Relaxed structures: amorphous Si65N35 at 2.804 g/cm³

A learned potential made each cell by melting and quenching, and DFT then relaxed it at 0 K.

A cell of the glass, at a fixed density (N34Si63), relaxed in r2SCAN+rVV10:
97
Lattice="10.9968 0 0 0 10.9968 0 0 0 10.9968" pbc="T T T"
Si 10.715 6.521 0.005
N 3.419 10.662 0
N 9.155 7.315 0.343
Si 9.904 4.054 0.361
N 8.301 4.767 0.59
N 3.97 5.788 0.652
Si 9.131 9.005 0.706
Si 3.209 9.062 0.738
Si 5.359 6.802 0.935
N 2.275 3.644 0.978
N 4.707 8.394 1.215
Si 7.185 10.101 1.206
N 1.376 1.133 1.432
Si 6.196 2.713 1.468
Si 8.056 1.197 1.694
Si 2.887 5.042 1.814
N 10.583 3.471 1.943
Si 0.93 6.332 1.918
Si 1.195 2.76 1.96
Si 7.276 4.69 1.975
N 2.202 9.378 2.122
N 6.405 6.216 2.168
Si 5.334 9.404 2.536
Si 10.409 9.863 2.459
Si 1.576 10.958 2.712
N 10.434 5.982 2.806
Si 1.535 8.133 3.072
Si 5.008 2.199 3.309
Si 9.966 4.408 3.251
Si 3.907 0.207 3.408
N 8.245 4.567 3.421
N 10.89 8.572 3.539
N 1.79 3.018 3.573
Si 3.386 3.79 3.742
Si 6.579 6.978 3.719
Si 8.933 0.242 3.755
N 5.326 8.18 3.824
Si 9.897 7.216 3.879
N 8.194 7.675 3.972
Si 0.173 0.512 4.575
N 2.359 7.775 4.562
N 10.498 3.956 4.839
N 6.24 5.787 4.904
Si 6.55 2.403 5.015
Si 0.747 2.762 4.957
Si 7.433 4.507 4.965
Si 3.991 8.323 4.961
Si 8.115 9.16 4.952
N 10.618 6.65 5.369
Si 4.156 10.539 5.629
Si 1.086 7.489 5.816
Si 7.976 0.864 5.896
Si 3.822 4.174 6.006
Si 10.118 5.125 6.08
Si 0.401 9.766 6.107
Si 6.396 10.107 6.205
N 8.429 4.918 6.341
Si 5.229 5.971 6.293
N 4.42 7.498 6.396
Si 5.315 2.641 6.882
Si 1.893 3.299 6.852
N 1.91 6.647 7.13
Si 8.848 8.621 7.216
Si 2.188 10.405 7.288
Si 9.533 1.68 7.385
Si 4.287 0.805 7.736
N 10.696 5.356 7.687
N 6.219 5.905 7.681
Si 3.262 7.563 7.677
Si 7.668 5.033 7.913
Si 10.007 10.479 7.869
Si 1.382 5.204 7.972
Si 2.108 1.514 8.182
Si 6.758 8.985 8.223
Si 9.946 6.819 8.338
N 2.468 9.002 8.277
Si 6.585 3.148 8.769
Si 5.8 7.018 8.922
N 8.568 6.004 9.041
N 4.094 6.867 8.987
Si 7.944 1.359 9.113
N 0.131 7.417 9.5
N 2.157 5.013 9.57
Si 1.386 8.667 9.64
N 1.924 1.917 9.867
Si 6.75 10.488 9.949
Si 4.685 0.408 10.027
Si 10.199 10.529 10.192
Si 2.683 3.443 10.343
Si 3.097 6.351 10.267
N 0.922 10.199 10.326
Si 4.984 2.78 10.414
N 6.369 6.659 10.527
Si 8.03 6.218 10.661
Si 9.447 1.699 10.836
N 2.392 7.867 10.775
Si 1.882 0.522 10.91

A cell of the glass, at a fixed density (N34Si64), relaxed in r2SCAN+rVV10:
98
Lattice="11.0425 0 0 0 11.0425 0 0 0 11.0425" pbc="T T T"
Si 2.646 4.021 0.743
Si 2.392 7.103 1.033
Si 6.773 0.387 1.063
N 10.449 4.211 1.325
N 7.449 6.866 1.401
N 1.903 5.476 1.48
Si 2.901 10.467 1.531
Si 0.307 10.677 1.527
N 5.456 4.976 1.618
Si 8.929 10.7 1.611
Si 0.466 8.295 1.845
N 3.361 3.085 2.003
N 10.418 6.897 1.99
Si 4.21 8.263 1.977
Si 0.275 5.447 2.137
Si 5.925 6.528 2.195
Si 6.495 2.139 2.478
Si 8.762 7.014 2.538
Si 2.769 1.559 2.608
Si 4.883 3.7 2.613
Si 10.308 3.331 2.816
Si 6.147 9.646 2.956
Si 0.504 1.319 3.082
Si 8.411 9.119 3.286
Si 8.177 3.313 3.479
N 0.011 4.731 3.69
Si 3.19 7.849 3.998
Si 6.088 0.63 4.164
N 4.941 4.403 4.153
Si 8.031 5.527 4.195
Si 0.765 8.374 4.303
Si 3.827 0.786 4.485
Si 5.804 6.045 4.489
Si 5.386 8.404 4.881
Si 0.561 10.789 4.92
Si 2.729 9.924 5.015
Si 10.772 5.429 5.237
Si 7.973 0.347 5.425
N 0.312 7.077 5.434
Si 8.912 2.427 5.489
N 9.06 5.572 5.605
Si 8.721 9.233 5.588
Si 3.231 6.389 5.732
Si 4.887 3.879 5.795
Si 2.495 1.745 6.159
N 4.872 5.644 6.171
N 3.289 3.307 6.308
N 0.516 4.384 6.393
Si 0.063 2.673 6.514
Si 2.188 4.614 6.717
Si 6.733 8.622 6.798
Si 7.194 3.176 6.933
Si 10.819 9.908 7.019
Si 0.054 7.599 7.107
Si 8.411 6.008 7.164
Si 2.232 10.109 7.295
N 6.956 6.963 7.427
Si 2.979 7.916 7.449
N 2.943 0.653 7.459
Si 7.484 0.297 7.605
Si 5.449 6.05 7.795
N 7.831 4.516 7.888
N 9.809 6.738 7.877
N 6.429 9.958 7.962
N 7.024 1.902 8.116
N 1.45 7.214 8.057
N 4.355 7.295 8.282
N 2.517 4.713 8.421
Si 10.405 2.089 8.744
Si 9.486 10.987 8.679
Si 4.051 4.116 8.941
Si 3.383 1.198 9.022
N 4.559 2.43 9.016
Si 1.783 6.057 9.27
Si 6.161 2.095 9.568
Si 8.183 4.299 9.581
Si 10.07 6.594 9.579
Si 6.272 9.818 9.669
N 9.647 3.332 9.781
Si 1.367 1.767 9.906
N 0.308 5.502 9.973
Si 4.398 7.482 9.968
N 8.547 5.942 10.131
N 7.503 8.732 10.244
N 4.773 9.151 10.222
N 6.699 3.644 10.313
Si 1.23 10.402 10.284
N 6.377 0.473 10.368
N 5.777 6.455 10.383
N 2.803 6.964 10.4
Si 3.597 10.421 10.412
N 3.918 4.378 10.647
Si 10.898 8.558 10.552
Si 8.956 9.684 10.601
Si 10.923 4.018 10.761
Si 7.364 7.076 10.752
N 1.375 3.136 10.97
Si 5.526 4.808 10.991

A cell of the glass, at a fixed density (N36Si66), relaxed in r2SCAN+rVV10:
102
Lattice="11.1771 0 0 0 11.1771 0 0 0 11.1771" pbc="T T T"
Si 0.598 0.273 0.274
Si 10.839 7.691 0.287
Si 8.893 1.927 0.418
Si 5.08 3.57 0.399
Si 0.731 4.324 0.939
Si 3.197 0.651 1.073
Si 5.496 1.308 1.052
Si 3.309 9.481 1.161
Si 4.275 6.11 1.372
Si 9.216 11.082 1.571
N 4.556 4.307 1.893
Si 7.8 9.262 1.937
Si 10.543 6.101 1.98
Si 5.484 9.034 2.123
Si 8.351 5.221 2.371
Si 6.281 6.709 2.443
Si 8.592 2.753 2.546
Si 0.173 11.066 2.569
Si 1.683 9.026 2.836
Si 1.158 3.356 2.972
Si 2.802 1.723 3.131
Si 6.632 1.435 3.18
Si 3.069 7.126 3.212
Si 4.394 3.447 3.416
Si 11.048 7.566 3.923
Si 10.442 2.423 4.003
N 5.831 2.735 4.018
Si 8.838 8.472 3.984
Si 2.212 5.132 4.102
Si 5.192 10.101 4.142
Si 2.887 10.643 4.139
N 6.095 6.717 4.164
N 6.494 0.085 4.357
N 3.703 4.418 4.694
Si 8.405 4.784 4.652
Si 4.696 7.398 4.9
Si 7.551 6.787 5.09
Si 11.101 0.544 5.249
Si 6.777 3.274 5.338
Si 0.596 5.921 5.531
N 5.119 8.991 5.487
Si 0.109 9.355 5.527
Si 2.121 1.324 5.588
Si 10.295 4.091 5.664
Si 6.843 0.286 6.049
N 7.494 1.905 6.229
Si 4.251 4.83 6.268
Si 8.458 8.836 6.347
N 4.582 6.513 6.364
N 5.776 4.062 6.453
Si 2.309 10.194 6.488
N 7.318 7.506 6.683
N 10.189 8.665 6.766
N 5.301 0.088 6.898
N 7.86 10.327 6.936
Si 4.577 9.632 7.023
N 1.141 6.62 7.051
N 9.616 3.676 7.238
Si 5.797 7.023 7.503
Si 8.499 2.403 7.575
N 3.194 4.504 7.648
Si 10.863 0.825 7.656
Si 11.104 7.641 7.806
Si 6.132 3.961 8.116
Si 1.857 5.487 8.17
N 9.249 1.02 8.285
N 4.983 8.394 8.287
Si 5.318 0.983 8.36
N 5.032 2.655 8.533
N 0.649 4.282 8.503
Si 10.159 4.75 8.502
N 10.05 6.489 8.495
N 6.048 5.649 8.571
Si 1.106 10.385 8.601
Si 8.166 10.886 8.598
N 7.529 3.206 8.693
Si 0.719 2.575 8.805
Si 3.537 3.315 8.904
N 0.867 8.672 8.883
N 2.362 2.078 9
N 6.749 0.439 9.183
N 4.3 0.141 9.492
N 2.202 6.275 9.68
Si 2.678 0.585 9.835
N 8.685 9.714 9.791
N 9.25 4.733 10.011
Si 4.675 8.289 10.047
Si 9.336 6.486 10.086
Si 6.335 5.979 10.242
Si 1.686 7.844 10.205
Si 7.947 3.602 10.305
N 7.718 7.053 10.338
N 3.738 3.991 10.482
Si 5.751 11.03 10.46
N 5.958 9.335 10.636
N 3.103 8.759 10.714
Si 7.579 8.719 10.797
N 6.53 4.399 10.94
N 5.015 6.813 10.888
Si 10.07 9.864 10.925
Si 11.039 2.44 10.973
Si 2.657 5.25 11.084

A cell of the glass, at a fixed density (N34Si64), relaxed in r2SCAN+rVV10:
98
Lattice="11.0425 0 0 0 11.0425 0 0 0 11.0425" pbc="T T T"
Si 6.034 10.148 0.057
Si 0.071 1.263 0.331
Si 7.18 8.17 0.349
N 5.039 4.888 0.632
Si 6.998 2.765 0.684
N 1.255 0.034 0.77
Si 10.437 4.476 0.842
Si 3.44 4.4 1.007
Si 3.234 8.195 1.42
Si 10.483 9.126 1.545
Si 7.939 0.138 1.551
Si 7.997 4.641 1.757
N 10.146 7.473 1.794
Si 5.46 7.58 1.764
N 3.464 2.882 1.874
Si 8.494 6.976 1.855
Si 4.783 10.655 1.925
Si 4.971 1.917 2.022
Si 10.844 2.632 2.149
Si 5.819 5.364 2.141
Si 0.141 6.151 2.18
N 3.279 9.76 2.177
N 9.165 10.074 2.198
Si 2.416 6.241 2.338
Si 1.82 10.603 2.314
N 0.669 9.423 2.808
Si 2.09 2.539 2.875
N 2.087 0.86 3.36
Si 7.879 1.596 3.446
Si 5.707 9.189 3.408
Si 9.109 3.519 3.465
Si 8.705 9.932 3.911
Si 7.582 7.206 3.989
N 7.273 9 4.029
Si 5.201 4.308 4.101
Si 5.75 2.078 4.18
Si 10.638 5.129 4.158
Si 0.389 9.093 4.488
N 8.53 0.463 4.597
Si 2.66 6.916 4.644
N 9.772 8.919 4.783
Si 1.593 0.777 5.013
Si 1.172 3.677 4.967
N 0.481 2.052 5.08
Si 4.308 8.541 5.07
N 1.275 7.845 5.243
Si 3.323 4.459 5.375
Si 6.688 5.483 5.367
N 0.728 10.442 5.516
Si 8.918 7.731 5.744
N 3.033 0.892 5.942
Si 8.313 1.035 6.218
Si 10.093 5.907 6.219
Si 4.115 10.579 6.326
Si 5.877 1.156 6.353
N 9.108 2.584 6.548
Si 5.451 7.114 6.519
Si 3.76 2.292 6.682
Si 10.851 2.365 6.656
N 0.712 3.787 6.74
Si 8.455 4.282 6.658
Si 1.093 7.886 7.014
Si 10.876 10.581 7.02
N 9.172 10.881 7.11
N 0.404 6.369 7.201
Si 7.295 8.188 7.392
N 0.41 1.062 7.635
Si 1.176 5.015 7.773
N 2.606 8.005 7.799
N 0.034 9.038 7.813
N 2.884 5.154 7.979
Si 3.728 6.682 8.039
N 2.974 2.342 8.278
Si 3.297 9.599 8.29
Si 8.277 10.013 8.319
Si 1.682 1.261 8.781
Si 8.025 4.293 8.934
Si 3.43 3.827 9.014
N 5.099 3.968 9.133
N 0.43 4.741 9.234
N 2.143 10.651 9.16
Si 10.122 8.664 9.309
Si 7.77 7.167 9.406
Si 6.973 0.493 9.46
Si 6.377 2.783 9.494
N 9.539 7.001 9.493
N 7.086 5.613 9.637
N 4.509 6.831 9.598
Si 9.958 5.314 9.757
N 0.949 2.059 10.128
Si 5.447 5.434 10.067
Si 4.35 8.551 10.076
Si 1.032 3.75 10.479
N 2.704 4.113 10.543
Si 1.541 9.858 10.593
Si 8.738 1.312 10.808
N 10.947 9.203 10.773
N 2.736 8.638 10.868

A cell of the glass, at a fixed density (N36Si66), relaxed in r2SCAN+rVV10:
102
Lattice="11.1771 0 0 0 11.1771 0 0 0 11.1771" pbc="T T T"
N 5.002 10.46 0.002
N 4.229 2 0.27
N 7.382 2.651 0.252
N 1.259 9.785 0.541
N 3.929 5.12 0.592
Si 7.98 9.844 0.56
N 7.449 8.201 0.952
Si 4.591 0.487 1.128
N 3.63 8.226 1.121
Si 10.812 9.616 1.088
Si 4.148 3.487 1.218
Si 10.24 6.518 1.181
N 9.695 3.172 1.541
Si 0.234 3.138 1.581
Si 3.992 6.548 1.68
Si 6.742 2.436 1.822
N 10.555 8.067 1.819
Si 2.497 9.463 1.755
N 5.998 0.888 2.035
N 3.167 11.148 1.955
N 0.654 1.559 2.173
N 5.572 3.662 2.16
N 2.878 3.041 2.288
N 5.608 6.573 2.365
Si 6.744 7.904 2.507
Si 7.112 10.797 2.521
Si 2.31 1.364 2.681
N 10.691 10.315 2.664
N 2.797 6.021 2.831
N 0.548 4.264 2.903
Si 8.662 3.155 2.97
Si 6.069 5.021 3.094
Si 8.916 6.022 3.148
Si 10.707 0.727 3.246
Si 2.233 4.395 3.185
N 7.796 4.724 3.152
N 1.745 8.706 3.155
N 6.205 9.428 3.179
Si 11.165 8.811 3.291
N 7.967 7.368 3.581
Si 2.173 7.204 3.948
Si 8.431 0.824 4.012
Si 10.668 4.023 4.301
N 2.347 1.012 4.368
N 5.181 5.039 4.619
N 9.888 5.642 4.645
N 4.875 2.01 4.839
N 2.605 4.045 4.827
N 10.617 8.318 4.808
Si 5.724 9.458 4.862
Si 0.109 6.756 5.136
Si 0.805 0.632 5.184
Si 4.26 3.631 5.211
N 3.312 7.472 5.217
N 4.163 10.146 5.197
Si 3.759 0.695 5.295
Si 6.553 1.705 5.296
Si 7.64 7.489 5.32
N 5.92 7.777 5.429
Si 4.736 6.498 5.57
Si 9.372 8.964 5.887
Si 1.282 4.033 5.959
Si 9.277 0.062 6.072
Si 8.556 5.513 6.104
Si 3.152 9.007 6.14
Si 6.998 10.826 6.28
Si 7.665 3.358 6.486
Si 1.033 9.95 6.682
N 3.52 0.979 7.002
Si 0.594 2.136 6.954
N 4.485 5.806 7.161
Si 0.754 5.974 7.22
Si 4.204 4.094 7.432
Si 9.681 2.823 7.564
Si 2.023 0.531 7.826
Si 9.884 5.163 8.021
Si 4.921 1.068 8.078
Si 9.833 8.684 8.152
Si 5.949 9.95 8.174
Si 6.223 3.3 8.357
Si 7.436 7.942 8.601
Si 3.686 8.741 8.595
Si 4.607 6.603 8.693
Si 0.71 7.596 8.922
Si 2.507 3.545 9.023
N 1.954 8.802 9.155
Si 9.369 1.559 9.422
Si 6.77 5.726 9.437
N 2.371 0.363 9.567
Si 10.222 10.53 9.574
Si 3.538 1.643 9.89
Si 7.07 1.819 9.943
Si 1.378 10.203 10.043
Si 6.475 10.79 10.237
Si 9.143 5.403 10.267
Si 3.105 5.46 10.276
Si 0.563 3.896 10.426
Si 0.848 6.155 10.804
Si 6.558 7.596 10.756
Si 4.539 8.804 10.873
Si 9.021 3.159 11.138
N 9.609 10.015 11.165

A cell of the glass, at a fixed density (N34Si64), relaxed in r2SCAN+rVV10:
98
Lattice="11.0425 0 0 0 11.0425 0 0 0 11.0425" pbc="T T T"
N 7.42 4.275 0.011
Si 2.886 4.45 0.151
N 1.591 5.57 0.183
Si 6.879 2.618 0.318
Si 0.364 1.082 0.774
Si 1.969 7.217 0.787
Si 7.427 7.713 0.798
Si 4.293 7.627 0.891
Si 9.558 6.723 1.017
Si 7.023 5.413 1.312
Si 0.053 8.51 1.382
N 3.926 1.393 1.574
N 8.491 10.637 1.658
N 3.487 4.449 1.763
N 6.582 2.287 2.023
Si 4.807 5.585 1.995
Si 2.258 9.898 2.107
N 5.801 10.438 2.13
Si 2.293 1.172 2.232
Si 7.34 9.576 2.337
Si 5.38 1.079 2.506
Si 4.484 9.322 2.541
Si 9.832 0.227 2.556
Si 2.364 4.776 3.073
Si 9.718 2.425 3.186
Si 0.14 4.229 3.155
Si 9.684 5.977 3.229
Si 1.769 7.031 3.177
Si 7.486 3.049 3.37
Si 0.463 9.828 3.512
N 7.891 9.299 3.992
Si 5.05 6.091 4.241
N 6.69 6.711 4.239
Si 10.877 7.703 4.218
N 5.211 1.155 4.273
Si 7.74 5.27 4.252
Si 2.227 1.983 4.503
Si 8.814 10.671 4.655
Si 3.211 7.384 4.883
Si 4.383 9.3 4.899
Si 0.079 2.789 4.991
Si 6.673 1.706 5.084
Si 3.283 4.098 5.149
Si 7.212 8.141 5.09
N 4.982 4.613 5.215
Si 3.863 0.522 5.304
Si 10.978 10.674 5.618
N 7.817 0.562 5.72
N 5.829 8.862 5.805
N 7.64 4.985 6.023
N 6.191 2.524 6.505
Si 6.145 4.219 6.453
Si 2.373 5.899 6.478
N 8.252 7.757 6.481
N 10.685 2.832 6.652
N 3.937 0.882 7.041
Si 8.474 6.108 7.048
Si 0.007 8.909 7.013
N 10.109 5.597 7.109
Si 10.909 1.234 7.341
Si 0.386 6.692 7.338
Si 8.017 0.191 7.432
Si 5.515 8.2 7.379
Si 5.327 1.686 7.731
Si 8.778 8.992 7.717
Si 10.369 4.049 7.787
Si 3.443 7.395 7.902
N 5.738 4.691 8.047
Si 2.137 9.301 8.084
N 6.442 0.393 8.2
Si 2.751 0.499 8.267
N 9.42 0.968 8.256
N 1.312 1.467 8.343
Si 6.248 6.307 8.521
N 7.942 6.068 8.718
N 9.073 3.591 8.874
N 0.659 4.202 8.93
Si 5.853 9.918 8.944
N 0.504 6.95 9.085
Si 4.96 3.628 9.171
Si 9.323 2.061 9.634
Si 1.145 2.677 9.607
N 3.487 0.519 9.85
Si 8.529 4.886 9.864
Si 4.452 6.582 9.879
Si 1.07 8.4 9.879
Si 7.731 8.996 9.891
N 4.066 4.881 10.041
Si 0.371 5.527 10.036
Si 3.848 9.837 10.188
N 10.824 2.188 10.568
N 5.357 2.582 10.574
N 2.512 2.856 10.636
N 8.092 1.526 10.696
N 9.845 5.561 10.769
Si 10.835 10.202 10.764
Si 3.871 1.78 10.943
Si 8.549 10.866 10.994
